Relaxed crystal structures

Zr3Co2CuSn3 (Imm2), relaxed in r2SCAN:
{"group": "Imm2", "cell": {"a": 4.347, "b": 13.032, "c": 6.158}, "sites": [["Cu", "2a", 0, 0, 0], ["Co", "4d", 0, 0.3343, 0.0022], ["Zr", "2b", 0, 0.5, 0.2397], ["Zr", "4d", 0, 0.1703, 0.2566], ["Sn", "2b", 0, 0.5, 0.7527], ["Sn", "4d", 0, 0.1683, 0.7498]]}

Zr3Rh2CuSn3 (Imm2), relaxed in r2SCAN:
{"group": "Imm2", "cell": {"a": 4.423, "b": 13.371, "c": 6.313}, "sites": [["Cu", "2a", 0, 0, 0], ["Rh", "4d", 0, 0.3341, 0.0008], ["Zr", "2b", 0, 0.5, 0.2458], ["Zr", "4d", 0, 0.1683, 0.2518], ["Sn", "2b", 0, 0.5, 0.7428], ["Sn", "4d", 0, 0.1649, 0.7548]]}

Zr8RuRh3Cu4Sn8 (P-4), relaxed in r2SCAN:
{"group": "P-4", "cell": {"a": 6.277, "c": 12.52}, "sites": [["Ru", "1a", 0, 0, 0], ["Rh", "1d", 0.5, 0.5, 0.5], ["Rh", "2g", 0, 0.5, 0.2514], ["Cu", "1b", 0, 0, 0.5], ["Cu", "1c", 0.5, 0.5, 0], ["Cu", "2g", 0, 0.5, 0.7492], ["Zr", "4h", 0.2449, 0.249, 0.1244], ["Zr", "4h", 0.7446, 0.7503, 0.6251], ["Sn", "4h", 0.2547, 0.7506, 0.1246], ["Sn", "4h", 0.7563, 0.2504, 0.6249]]}

Zr8Rh4PdCu3Sn8 (P-4), relaxed in r2SCAN:
{"group": "P-4", "cell": {"a": 6.289, "c": 12.57}, "sites": [["Rh", "1a", 0, 0, 0], ["Rh", "1d", 0.5, 0.5, 0.5], ["Rh", "2g", 0, 0.5, 0.2476], ["Pd", "1b", 0, 0, 0.5], ["Cu", "1c", 0.5, 0.5, 0], ["Cu", "2g", 0, 0.5, 0.7518], ["Zr", "4h", 0.2451, 0.2503, 0.1242], ["Zr", "4h", 0.7439, 0.7498, 0.6257], ["Sn", "4h", 0.2559, 0.7505, 0.1246], ["Sn", "4h", 0.7527, 0.2536, 0.628]]}

Zr8Rh4Cu4InSn7 (P2), relaxed in r2SCAN:
{"group": "P2", "cell": {"a": 6.272, "b": 6.275, "c": 12.522, "beta": 89.73}, "sites": [["Rh", "2e", 0.7488, 0, 0.1269], ["Rh", "2e", 0.7509, 0.505, 0.3754], ["Cu", "2e", 0.251, 0.005, 0.3753], ["Cu", "2e", 0.2526, 0.5041, 0.1259], ["Zr", "1c", 0.5, 0.2457, 0], ["Zr", "1a", 0, 0.7544, 0], ["Zr", "2e", 0.0042, 0.2531, 0.7505], ["Zr", "1b", 0, 0.7499, 0.5], ["Zr", "1d", 0.5, 0.26, 0.5], ["Zr", "2e", 0.507, 0.7556, 0.2505], ["In", "1a", 0, 0.261, 0], ["Sn", "1c", 0.5, 0.746, 0], ["Sn", "2e", 0.9908, 0.7533, 0.7501], ["Sn", "1d", 0.5, 0.7606, 0.5], ["Sn", "1b", 0, 0.2492, 0.5], ["Sn", "2e", 0.4952, 0.2562, 0.25]]}

Sc2ZrNi2CuSn3 (Imm2), relaxed in r2SCAN:
{"group": "Imm2", "cell": {"a": 4.346, "b": 13.034, "c": 6.157}, "sites": [["Cu", "2a", 0, 0, 0], ["Ni", "4d", 0, 0.3354, 0.005], ["Zr", "2b", 0, 0.5, 0.242], ["Sc", "4d", 0, 0.1695, 0.257], ["Sn", "2b", 0, 0.5, 0.7502], ["Sn", "4d", 0, 0.1694, 0.7519]]}

Sc5Zr7Ni8Cu4Sn12 (Cm), relaxed in r2SCAN:
{"group": "Cm", "cell": {"a": 12.292, "b": 8.671, "c": 13.044, "beta": 90.04}, "sites": [["Cu", "2a", -0.0001, 0, -0.0007], ["Cu", "2a", 0.5, 0, 0], ["Cu", "4b", 0.2494, 0.2499, 0.5001], ["Ni", "2a", -0.0038, 0, 0.3334], ["Ni", "2a", 0.4981, 0, 0.3314], ["Ni", "2a", -0.0025, 0, 0.669], ["Ni", "2a", 0.4977, 0, 0.669], ["Ni", "4b", 0.2478, 0.25, 0.8309], ["Ni", "4b", 0.2495, 0.2531, 0.1688], ["Sc", "2a", 0.1199, 0, 0.4995], ["Sc", "2a", 0.6202, 0, 0.4992], ["Sc", "4b", 0.3706, 0.2505, 0.0006], ["Sc", "2a", 0.1259, 0, 0.1701], ["Zr", "2a", 0.626, 0, 0.1699], ["Zr", "2a", 0.1251, 0, 0.8306], ["Zr", "2a", 0.6251, 0, 0.8306], ["Zr", "4b", 0.3752, 0.2497, 0.6696], ["Zr", "4b", 0.3751, 0.2505, 0.3302], ["Sn", "2a", 0.3758, 0, 0.4998], ["Sn", "2a", 0.8753, 0, 0.5005], ["Sn", "4b", 0.1264, 0.2494, 0.0007], ["Sn", "2a", 0.3724, 0, 0.1659], ["Sn", "2a", 0.8753, 0, 0.1659], ["Sn", "2a", 0.3729, 0, 0.8344], ["Sn", "2a", 0.8727, 0, 0.834], ["Sn", "4b", 0.1228, 0.2501, 0.6657], ["Sn", "4b", 0.123, 0.2486, 0.3332]]}

Sc5Zr7Ni8Cu4Sn12 (Pm), relaxed in r2SCAN:
{"group": "Pm", "cell": {"a": 6.138, "b": 4.343, "c": 26.073, "beta": 89.99}, "sites": [["Cu", "1a", 0, 0, 0], ["Sc", "1b", 0.745, 0.5, 0.9986], ["Sn", "1b", 0.2514, 0.5, -0.0003], ["Cu", "1b", 0.5005, 0.5, 0.0843], ["Sc", "1a", 0.25, 0, 0.0845], ["Sn", "1a", 0.7513, 0, 0.084], ["Cu", "1a", 0.0002, 0, 0.1687], ["Sc", "1b", 0.7494, 0.5, 0.1693], ["Sn", "1b", 0.2514, 0.5, 0.1689], ["Cu", "1b", 0.501, 0.5, 0.2529], ["Sc", "1a", 0.2455, 0, 0.2551], ["Sn", "1a", 0.7537, 0, 0.2544], ["Ni", "1a", 0.0042, 0, 0.3372], ["Sc", "1b", 0.7547, 0.5, 0.3385], ["Sn", "1b", 0.2507, 0.5, 0.3375], ["Ni", "1b", 0.4976, 0.5, 0.4209], ["Zr", "1a", 0.2491, 0, 0.4198], ["Sn", "1a", 0.7481, 0, 0.4196], ["Ni", "1a", -0.0017, 0, 0.5031], ["Zr", "1b", 0.7487, 0.5, 0.5023], ["Sn", "1b", 0.2474, 0.5, 0.5029], ["Ni", "1b", 0.4984, 0.5, 0.5857], ["Zr", "1a", 0.2487, 0, 0.5852], ["Sn", "1a", 0.7477, 0, 0.5853], ["Ni", "1a", -0.0018, 0, 0.6683], ["Zr", "1b", 0.7484, 0.5, 0.6679], ["Sn", "1b", 0.2476, 0.5, 0.668], ["Ni", "1b", 0.498, 0.5, 0.7509], ["Zr", "1a", 0.2485, 0, 0.7505], ["Sn", "1a", 0.7477, 0, 0.7507], ["Ni", "1a", -0.0016, 0, 0.8338], ["Zr", "1b", 0.7472, 0.5, 0.8334], ["Sn", "1b", 0.2465, 0.5, 0.8331], ["Ni", "1b", 0.496, 0.5, 0.9156], ["Zr", "1a", 0.2514, 0, 0.9152], ["Sn", "1a", 0.7469, 0, 0.9162]]}
